Relaxed point defects in KGaSe2 (C2/c)

Each is one defect in a periodic cell, named by the atoms that it adds and removes. Nearby atoms may have rearranged, and its site needn't be the most stable one. Unless it was free, the lattice is the bulk crystal's, which may come from another functional.

K in place of one Se atom (Ga16K17Se31, charge +2, atomic moments summing to 0.6 μB), relaxed in r2SCAN+rVV10:
64
Lattice="0 -10.8786 0 -10.8791 0 0.0003 2.7145 0 -15.117" pbc="T T T"
Se 2.272 -9.112 -14.176
Se -6.151 -6.108 -14.08
Se -3.404 -3.33 -14.088
Se -0.496 -0.857 -14.143
K 2.212 -3.729 -13.645
K -5.771 -0.929 -13.629
Ga 0.065 -9.533 -13.526
K -3.722 -8.555 -13.519
K -0.932 -5.774 -13.48
Ga -4.834 -4.65 -12.654
Ga -7.489 -7.535 -12.638
Ga -2.08 -1.943 -12.61
Se -0.869 -8.843 -11.512
Se -6.143 -9.095 -11.436
Se -6.34 -3.266 -11.355
Se -3.429 -6.076 -11.338
Se 2.024 -6.092 -11.346
Se -0.488 -3.245 -11.336
Se -3.445 -0.465 -11.311
K -8.811 -0.369 -11.347
Ga 0.637 -7.538 -10.084
Ga -2.014 -4.642 -10.027
Ga -4.817 -1.954 -10.004
K -3.242 -8.622 -9.172
K -5.924 -5.858 -9.197
Ga -6.834 -9.382 -9.105
K -1.03 -0.875 -9.062
K -8.969 -3.724 -9.028
Se -9.27 -9.244 -8.693
Se -0.725 -6.151 -8.638
Se -3.417 -3.33 -8.578
Se -6.496 -0.904 -8.615
Se -2.092 -10.254 -6.553
Se 0.724 -2.045 -6.591
Se -4.85 -7.566 -6.546
Se -7.458 -4.855 -6.472
K 0.821 -7.448 -5.934
K -4.841 -2.115 -5.899
K -2.066 -4.818 -5.823
K -7.474 -10.23 -5.737
Ga -3.436 -8.888 -5.101
Ga -8.846 -3.412 -5.092
Ga -0.66 -0.719 -5.123
Ga -6.11 -6.218 -4.992
Se -4.73 -10.38 -3.765
Se -10.187 -10.108 -3.819
Se -1.909 -7.553 -3.846
Se -10.185 -4.894 -3.785
Se -7.375 -2.092 -3.751
Se -2.143 -2.099 -3.841
Se -7.52 -7.514 -3.57
Se -4.759 -4.781 -3.647
Ga -0.673 -3.416 -2.498
Ga -8.858 -0.705 -2.478
Ga -6.004 -8.928 -2.374
Ga -3.342 -6.278 -2.428
K -1.954 -10.325 -1.863
K -10.261 -7.448 -1.685
K -7.56 -4.698 -1.694
K -4.725 -2.095 -1.694
Se -7.458 -10.262 -0.998
Se -2.001 -4.835 -1.035
Se -10.271 -2.004 -1.004
Se -4.445 -7.793 -0.847

Ga in place of one Se atom (Ga17K16Se31, charge +1), relaxed in r2SCAN+rVV10:
64
Lattice="0 -10.8786 0 -10.8791 0 0.0003 2.7145 0 -15.117" pbc="T T T"
Se -5.711 -6.339 -14.28
Se -3.265 -3.463 -14.125
Se -0.635 -0.688 -14.027
Se 1.688 -8.29 -13.724
K -3.212 -8.992 -13.591
K 1.809 -3.08 -13.586
K -0.912 -5.992 -13.48
K -5.825 -1.004 -13.542
Ga -7.018 -7.506 -12.687
Ga -4.689 -4.807 -12.72
Ga -1.945 -2.159 -12.585
Ga 0.596 -10.088 -12.524
Se -5.766 -9.205 -11.646
Se -6.328 -3.53 -11.464
Ga -8.719 -6.6 -11.263
Se -3.428 -6.269 -11.324
Se -3.391 -0.744 -11.323
Se 1.995 -0.702 -11.316
Se -0.508 -3.559 -11.21
Se -1.04 -9.01 -11.141
Ga -7.391 -10.141 -10.162
Ga -4.864 -2.15 -10.075
Ga 0.233 -7.342 -10.041
Ga -2.151 -4.8 -9.944
K -0.856 -0.866 -9.209
K -3.614 -8.993 -9.14
K -5.851 -5.925 -9.14
K -8.665 -3.123 -9.106
Se -8.471 -8.289 -9.02
Se -6.185 -0.709 -8.625
Se -3.549 -3.453 -8.533
Se -1.079 -6.299 -8.381
Se -7.589 -4.844 -6.559
Se -2.092 -10.252 -6.546
Se -4.93 -7.593 -6.538
Se 0.528 -2.1 -6.548
K 0.811 -7.413 -5.986
K -7.42 -10.049 -5.882
K -4.66 -1.904 -5.893
K -1.979 -4.584 -5.764
Ga -3.424 -8.821 -5.112
Ga -6.154 -6.126 -5.067
Ga -8.885 -3.382 -5.122
Ga -0.71 -0.668 -5.042
Se -1.916 -7.434 -3.896
Se -7.371 -1.98 -3.918
Se 0.67 -10.051 -3.796
Se -10.187 -4.86 -3.766
Se -4.764 -4.633 -3.81
Se -4.743 -10.282 -3.744
Se -7.612 -7.415 -3.667
Se -2.151 -1.957 -3.623
Ga -3.381 -6.117 -2.519
Ga -8.83 -0.666 -2.531
Ga -6.105 -8.802 -2.447
Ga -0.638 -3.378 -2.442
K -7.506 -4.617 -1.78
K -2.077 -10.034 -1.632
K -10.315 -7.421 -1.581
K -4.835 -1.943 -1.648
Se -7.492 -10.201 -1.033
Se -4.628 -7.535 -1.022
Se -1.976 -4.813 -1.019
Se -10.067 -2.087 -1.013

Ga in place of one Se atom (Ga17K16Se31, charge +3), loosely relaxed in r2SCAN+rVV10:
64
Lattice="0 -10.8786 0 -10.8791 0 0.0003 2.7145 0 -15.117" pbc="T T T"
Se -3.285 -3.339 -14.109
Se -8.278 -9.14 -13.97
Se -6.047 -6.088 -14.034
Se -0.179 -0.898 -13.938
K -5.78 -0.937 -13.697
K -3.634 -8.65 -13.562
K 2.079 -3.651 -13.627
K -0.813 -6.03 -13.48
Ga -4.719 -4.607 -12.655
Ga -1.899 -1.993 -12.629
Ga 1.063 -10.28 -12.526
Ga -7.353 -7.442 -12.534
Se -0.531 -8.857 -11.445
Se -6.226 -3.166 -11.392
Se -3.29 -0.411 -11.423
Se -3.407 -6.118 -11.326
Se -0.463 -3.391 -11.314
Se -8.68 -5.969 -11.242
Se -6.037 -8.913 -10.993
Ga -8.031 -10.577 -10.585
Ga 0.761 -7.41 -10.052
Ga -4.638 -1.879 -10.125
Ga -1.993 -4.677 -10.018
K -2.898 -8.577 -9.268
K -0.759 -0.782 -9.268
K -5.82 -5.527 -9.193
K -8.878 -3.393 -9.19
Se -6.383 -0.671 -8.698
Se -8.927 -9.062 -8.566
Ga -6.477 -9.07 -8.574
Se -0.653 -6.12 -8.586
Se -3.343 -3.233 -8.6
Se -5.157 -7.832 -6.921
Se -2.309 -10.49 -6.704
Se -7.744 -4.856 -6.624
Se 0.579 -2.11 -6.552
K 0.617 -7.457 -5.913
K -1.907 -4.614 -5.91
K -4.967 -2.137 -5.946
K -7.858 -10.552 -5.697
Ga -3.584 -9.124 -5.242
Ga -6.405 -6.254 -5.245
Ga -0.85 -0.775 -5.125
Ga -8.986 -3.461 -5.036
Se -2.171 -7.56 -4.166
Se -4.863 -4.848 -4.127
Se -4.965 -10.443 -3.872
Se -7.734 -7.613 -3.878
Se 0.437 -10.122 -3.824
Se -2.311 -2.119 -3.812
Se 0.591 -4.925 -3.684
Se -7.525 -2.173 -3.645
Ga -3.534 -6.24 -2.687
Ga -6.224 -8.906 -2.545
Ga -0.807 -3.411 -2.466
Ga -9.066 -0.716 -2.483
K -2.204 -10.159 -1.708
K -10.388 -7.481 -1.659
K -7.36 -4.973 -1.746
K -4.742 -2.154 -1.683
Se -2.221 -4.894 -1.158
Se -7.685 -10.128 -1.105
Se -4.798 -7.575 -1.132
Se -10.498 -1.924 -0.982

Ga in place of one Se atom (Ga17K16Se31, charge -1), relaxed in r2SCAN+rVV10:
64
Lattice="0 -10.8786 0 -10.8791 0 0.0003 2.7145 0 -15.117" pbc="T T T"
Se 1.572 -8.398 -14.278
Se -1.203 -0.224 -14.212
Se -3.313 -3.543 -14.092
Se -5.953 -6.275 -13.958
K -8.392 -3.943 -13.641
K -5.71 -1.135 -13.608
K -3.555 -8.743 -13.337
K -0.694 -6.091 -13.323
Ga -2.029 -1.938 -12.769
Ga 0.572 -10.092 -12.674
Ga -7.644 -7.638 -12.727
Ga -4.635 -4.813 -12.488
Ga 2.121 -1.042 -11.985
Se -6.418 -9.344 -11.613
Se -0.385 -3.185 -11.501
Se -3.429 -0.593 -11.363
Se -8.787 -6.067 -11.298
Se -6.117 -3.463 -11.191
Se -0.896 -8.71 -11.147
Se -3.249 -6.156 -11.085
Ga -7.971 -10.604 -9.982
Ga -1.824 -4.531 -9.979
Ga 0.698 -7.465 -9.914
Ga -4.699 -2.005 -9.905
K -6.296 -6.456 -9.291
K -0.657 -0.569 -9.306
K -3.765 -9.087 -9.241
K -8.741 -3.354 -9.236
Se -8.755 -8.764 -8.454
Se -0.334 -5.74 -8.516
Se -3.066 -3.102 -8.49
Se -6.071 -0.625 -8.491
Se -1.974 -10.051 -6.576
Se -4.601 -7.345 -6.565
Se 0.791 -1.958 -6.58
Se -7.411 -4.681 -6.546
K 0.559 -7.522 -5.919
K -4.892 -2.159 -5.919
K -7.556 -10.306 -5.828
K -2.124 -4.876 -5.846
Ga -0.669 -0.656 -5.175
Ga -3.387 -8.8 -5.057
Ga -6.088 -6.113 -5.122
Ga -8.84 -3.375 -5.072
Se -7.583 -7.499 -3.884
Se -2.173 -2.039 -3.939
Se -4.77 -10.296 -3.797
Se 0.637 -10.078 -3.796
Se 0.675 -4.853 -3.755
Se -4.791 -4.659 -3.74
Se -1.944 -7.506 -3.632
Se -7.403 -2.087 -3.631
Ga -6.125 -8.81 -2.479
Ga -0.737 -3.349 -2.525
Ga -3.463 -6.136 -2.394
Ga -8.919 -0.665 -2.449
K -2.005 -10.315 -1.662
K -7.407 -4.914 -1.661
K -10.07 -7.585 -1.589
K -4.679 -2.093 -1.619
Se -7.597 -10.09 -1.035
Se -2.192 -4.592 -1.032
Se -10.406 -1.904 -1.006
Se -4.882 -7.427 -0.945

Ga in place of one Se atom (Ga17K16Se31, charge -3), relaxed in r2SCAN+rVV10:
64
Lattice="0 -10.8786 0 -10.8791 0 0.0003 2.7145 0 -15.117" pbc="T T T"
Se -3.042 -3.763 -14.355
Se -0.344 -0.953 -14.223
Se 2.027 -8.715 -14.142
Se -6.148 -6.114 -14.105
K -3.798 -8.514 -13.458
K 2.053 -3.388 -13.432
K -6.408 -0.2 -13.415
K -0.574 -6.217 -13.34
Ga -4.617 -4.713 -12.867
Ga 0.651 -10.182 -12.811
Ga -7.964 -6.981 -12.417
Ga -1.855 -2.326 -12.434
Se -3.637 -0.313 -11.675
Se -6.096 -3.275 -11.598
Se -0.902 -8.926 -11.513
Se -3.344 -6.152 -11.395
Se -8.817 -0.727 -11.421
Se -6.383 -8.457 -11.034
Se 0.177 -4.147 -10.9
Ga -8.742 -5.825 -10.296
Ga -4.683 -1.846 -10.278
Ga -7.672 -10.1 -9.913
Ga 0.543 -7.653 -9.886
Ga -1.855 -4.921 -9.936
K -0.821 -0.848 -9.623
K -3.592 -8.937 -9.372
K -5.624 -5.624 -9.215
K -8.371 -2.832 -9.053
Se -3.226 -3.201 -8.76
Se -6.046 -0.609 -8.614
Se 1.481 -9.495 -8.353
Se -1.333 -6.684 -8.36
Se -2.153 -10.325 -6.601
Se -4.952 -7.584 -6.582
Se -7.577 -4.888 -6.55
Se 0.437 -2.238 -6.591
K 0.824 -7.33 -6.06
K -4.612 -1.956 -6.019
K -7.374 -10.07 -5.906
K -2.012 -4.67 -5.916
Ga -3.432 -8.841 -5.188
Ga -8.914 -3.425 -5.154
Ga -6.147 -6.149 -5.058
Ga -0.724 -0.716 -5.122
Se -7.383 -2.02 -3.972
Se 0.672 -10.105 -3.856
Se -1.943 -7.464 -3.921
Se -4.745 -10.309 -3.808
Se 0.668 -4.879 -3.765
Se -4.771 -4.651 -3.794
Se -7.601 -7.453 -3.657
Se -2.155 -1.996 -3.659
Ga -8.835 -0.711 -2.559
Ga -6.065 -8.838 -2.456
Ga -3.398 -6.155 -2.503
Ga -0.649 -3.383 -2.425
K -2.08 -10.088 -1.652
K -7.584 -4.664 -1.677
K -10.27 -7.412 -1.6
K -4.891 -1.865 -1.557
Se -7.422 -10.288 -1.074
Se -4.617 -7.6 -0.997
Se -1.972 -4.856 -1.04
Se -10.026 -2.121 -1.014

Ga in place of one Se atom (Ga17K16Se31, charge +2, atomic moments summing to 0.7 μB), loosely relaxed in r2SCAN+rVV10:
64
Lattice="0 -10.8786 0 -10.8791 0 0.0003 2.7145 0 -15.117" pbc="T T T"
Se 2.394 -9.118 -14.127
Se -6.052 -6.152 -14.112
Se -3.332 -3.352 -14.134
Se -0.216 -0.967 -13.947
K 2.071 -3.614 -13.598
K -5.852 -0.886 -13.649
K -3.602 -8.682 -13.54
K -0.768 -6.061 -13.469
Ga -7.425 -7.526 -12.677
Ga -4.748 -4.677 -12.708
Ga -1.953 -2.027 -12.631
Ga 1.018 -10.31 -12.542
Se -0.656 -8.908 -11.514
Se -3.43 -6.169 -11.357
Se -6.272 -3.289 -11.449
Se -3.354 -0.482 -11.393
Se -6.15 -9.057 -11.256
Se -8.74 -6.073 -11.316
Se -0.518 -3.415 -11.299
Ga -8.106 -10.575 -10.652
Ga 0.676 -7.504 -10.108
Ga -4.75 -1.97 -10.149
Ga -2.053 -4.715 -10.022
K -2.97 -8.584 -9.234
K -5.866 -5.651 -9.215
K -8.956 -3.556 -9.164
K -0.836 -0.808 -9.228
Se -6.571 -0.835 -8.852
Se -9.009 -9.15 -8.686
Ga -6.423 -9.107 -8.662
Se -0.69 -6.16 -8.61
Se -3.436 -3.303 -8.6
Se -4.945 -7.622 -6.691
Se -2.265 -10.379 -6.633
Se -7.604 -4.799 -6.556
Se 0.623 -2.075 -6.554
K -4.94 -2.078 -5.957
K 0.697 -7.428 -5.935
K -1.96 -4.652 -5.868
K -7.75 -10.447 -5.728
Ga -3.524 -8.957 -5.157
Ga -6.238 -6.191 -5.146
Ga -0.801 -0.726 -5.128
Ga -8.928 -3.419 -5.04
Se -2.031 -7.519 -3.988
Se -4.811 -4.724 -3.934
Se -4.881 -10.385 -3.826
Se 0.513 -10.092 -3.831
Se -7.675 -7.531 -3.826
Se -2.263 -2.077 -3.818
Se 0.631 -4.876 -3.695
Se -7.485 -2.107 -3.653
Ga -3.48 -6.206 -2.593
Ga -6.176 -8.862 -2.519
Ga -0.773 -3.376 -2.462
Ga -9.019 -0.68 -2.464
K -2.166 -10.155 -1.707
K -10.314 -7.472 -1.685
K -7.392 -4.892 -1.737
K -4.705 -2.093 -1.649
Se -7.646 -10.104 -1.078
Se -4.764 -7.555 -1.061
Se -2.15 -4.843 -1.101
Se -10.477 -1.882 -0.977

Ga in place of one Se atom (Ga17K16Se31, charge -2, atomic moments summing to 0.6 μB), loosely relaxed in r2SCAN+rVV10:
64
Lattice="0 -10.8786 0 -10.8791 0 0.0003 2.7145 0 -15.117" pbc="T T T"
Se -3.058 -3.709 -14.267
Se -0.383 -0.94 -14.171
Se 2.011 -8.719 -14.148
Se -6.128 -6.136 -14.1
K -3.738 -8.576 -13.459
K 2.082 -3.375 -13.477
K -0.613 -6.221 -13.383
K -6.37 -0.234 -13.413
Ga 0.66 -10.166 -12.769
Ga -4.642 -4.728 -12.815
Ga -7.907 -7.034 -12.478
Ga -1.831 -2.297 -12.511
Se -3.517 -0.461 -11.651
Se -6.123 -3.293 -11.555
Se -0.893 -8.912 -11.478
Se -3.363 -6.18 -11.378
Se -8.814 -0.74 -11.42
Se -6.344 -8.492 -11.109
Se 0.034 -3.983 -11.006
Ga -8.924 -5.749 -10.557
Ga -4.681 -1.91 -10.223
Ga -7.65 -10.101 -9.947
Ga 0.554 -7.634 -9.86
Ga -1.907 -4.924 -9.926
K -0.788 -0.825 -9.534
K -3.563 -8.959 -9.356
K -5.735 -5.7 -9.235
K -8.38 -2.851 -9.045
Se -3.261 -3.252 -8.712
Se -6.033 -0.593 -8.638
Se -9.333 -9.412 -8.373
Se -1.28 -6.654 -8.369
Se -2.144 -10.32 -6.6
Se -4.937 -7.573 -6.589
Se -7.581 -4.889 -6.559
Se 0.442 -2.227 -6.592
K 0.813 -7.34 -6.002
K -4.627 -1.955 -5.993
K -7.365 -10.062 -5.885
K -2.005 -4.669 -5.885
Ga -3.428 -8.836 -5.187
Ga -8.915 -3.425 -5.158
Ga -6.141 -6.147 -5.065
Ga -0.722 -0.711 -5.114
Se -7.386 -2.023 -3.969
Se 0.675 -10.1 -3.851
Se -1.941 -7.465 -3.913
Se -4.741 -10.299 -3.803
Se -10.2 -4.87 -3.753
Se -4.77 -4.653 -3.79
Se -7.593 -7.441 -3.655
Se -2.152 -1.993 -3.654
Ga -8.833 -0.707 -2.558
Ga -6.067 -8.833 -2.452
Ga -3.392 -6.151 -2.501
Ga -0.644 -3.377 -2.419
K -2.087 -10.095 -1.662
K -7.565 -4.647 -1.669
K -10.264 -7.416 -1.615
K -4.888 -1.875 -1.575
Se -7.415 -10.292 -1.07
Se -4.628 -7.583 -0.992
Se -1.967 -4.852 -1.031
Se -10.035 -2.101 -1.003

Ga in place of one K atom (Ga17K15Se32, charge +2), relaxed in r2SCAN+rVV10:
64
Lattice="0 -10.8786 0 -10.8791 0 0.0003 2.7145 0 -15.117" pbc="T T T"
Ga -0.81 -8.849 -14.191
Se 1.733 -8.768 -14.179
Se -0.798 -0.49 -14.15
Se -6.374 -5.905 -14.109
Se -3.544 -3.227 -14.103
K -1.053 -5.474 -13.487
K 2.2 -3.464 -13.513
K -5.935 -0.668 -13.404
Ga -4.834 -4.713 -12.654
Ga -7.646 -7.295 -12.621
Ga 0.799 -10.368 -12.533
Ga -2.275 -1.919 -12.535
Se -0.916 -8.808 -11.678
Se -6.19 -8.758 -11.453
Se -3.432 -6.205 -11.437
Se -8.7 -0.926 -11.411
Se 1.811 -5.897 -11.344
Se -6.247 -3.359 -11.275
Se -0.665 -3.206 -11.307
Se -3.516 -0.415 -11.214
Ga -7.552 -10.13 -10.055
Ga 0.518 -7.43 -10.11
Ga -2.171 -4.68 -10.072
Ga -4.796 -1.993 -9.94
K -3.428 -8.733 -9.192
K -6.007 -6.021 -9.237
K -0.775 -0.734 -9.156
K -8.726 -3.348 -9.111
Se -9.26 -9.061 -8.73
Se -0.932 -6.222 -8.651
Se -3.466 -3.4 -8.505
Se -6.223 -0.6 -8.549
Se 0.505 -2.343 -6.603
Se -2.114 -10.307 -6.505
Se -7.495 -4.981 -6.48
Se -4.737 -7.553 -6.44
K 0.761 -7.441 -5.955
K -4.688 -1.979 -5.887
K -7.291 -10.039 -5.816
K -2.078 -4.883 -5.78
Ga -8.879 -3.516 -5.118
Ga -0.666 -0.836 -5.146
Ga -3.356 -8.901 -4.994
Ga -6.065 -6.205 -4.963
Se -10.1 -10.198 -3.972
Se -7.343 -2.116 -3.93
Se -2.129 -2.175 -3.771
Se -10.164 -4.992 -3.727
Se -4.619 -10.372 -3.579
Se -1.857 -7.645 -3.61
Se -7.48 -7.504 -3.527
Se -4.752 -4.795 -3.536
Ga -8.783 -0.767 -2.575
Ga -0.615 -3.48 -2.455
Ga -6.084 -9.006 -2.338
Ga -3.267 -6.231 -2.342
K -1.656 -10.558 -1.804
K -7.652 -4.589 -1.663
K -4.785 -2.108 -1.669
K -10.033 -7.68 -1.6
Se -7.477 -10.361 -0.993
Se -10.146 -2.057 -1.038
Se -1.917 -4.858 -0.927
Se -4.766 -7.55 -0.676

Ga in place of one K atom (Ga17K15Se32, charge +1, atomic moments summing to 0.7 μB), relaxed in r2SCAN+rVV10:
64
Lattice="0 -10.8786 0 -10.8791 0 0.0003 2.7145 0 -15.117" pbc="T T T"
Ga -1.037 -8.907 -14.192
Se 1.756 -8.751 -14.141
Se -6.378 -5.926 -14.099
Se -3.453 -3.327 -14.094
Se -0.671 -0.696 -14.071
K 2.143 -3.47 -13.487
K -0.954 -5.652 -13.424
K -5.889 -0.653 -13.398
Ga -4.813 -4.751 -12.657
Ga -7.627 -7.376 -12.624
Ga 0.809 -10.329 -12.531
Ga -2.17 -2.012 -12.531
Se -0.848 -8.882 -11.482
Se -6.129 -8.785 -11.413
Se -3.425 -6.254 -11.424
Se -8.688 -0.894 -11.377
Se 1.875 -5.97 -11.274
Se -6.231 -3.369 -11.312
Se -0.639 -3.316 -11.218
Se -3.444 -0.514 -11.21
Ga -7.491 -10.156 -10.015
Ga 0.578 -7.503 -10.016
Ga -2.166 -4.766 -10.014
Ga -4.771 -2.05 -9.942
K -6.046 -6.051 -9.267
K -3.418 -8.778 -9.225
K -0.657 -0.653 -9.2
K -8.745 -3.351 -9.141
Se -9.093 -9.038 -8.6
Se -0.908 -6.278 -8.583
Se -3.528 -3.508 -8.481
Se -6.174 -0.657 -8.53
Se 0.495 -2.298 -6.589
Se -2.156 -10.319 -6.525
Se -4.804 -7.585 -6.512
Se -7.554 -4.927 -6.536
K 0.738 -7.421 -5.922
K -4.669 -1.945 -5.883
K -7.327 -10.073 -5.831
K -2.006 -4.791 -5.796
Ga -6.099 -6.169 -5.062
Ga -8.888 -3.483 -5.112
Ga -0.69 -0.789 -5.139
Ga -3.401 -8.878 -5.034
Se -10.142 -10.162 -3.943
Se -7.374 -2.078 -3.899
Se -1.902 -7.576 -3.692
Se -7.562 -7.472 -3.681
Se -10.168 -4.942 -3.698
Se -4.76 -4.688 -3.744
Se -2.133 -2.113 -3.737
Se -4.668 -10.322 -3.59
Ga -3.361 -6.149 -2.457
Ga -8.804 -0.712 -2.537
Ga -6.128 -8.875 -2.402
Ga -0.628 -3.435 -2.427
K -1.712 -10.48 -1.764
K -7.559 -4.675 -1.679
K -4.799 -2.079 -1.656
K -10.074 -7.637 -1.607
Se -7.505 -10.238 -1.011
Se -2.007 -4.811 -0.979
Se -10.151 -2.024 -1.004
Se -4.912 -7.32 -0.904
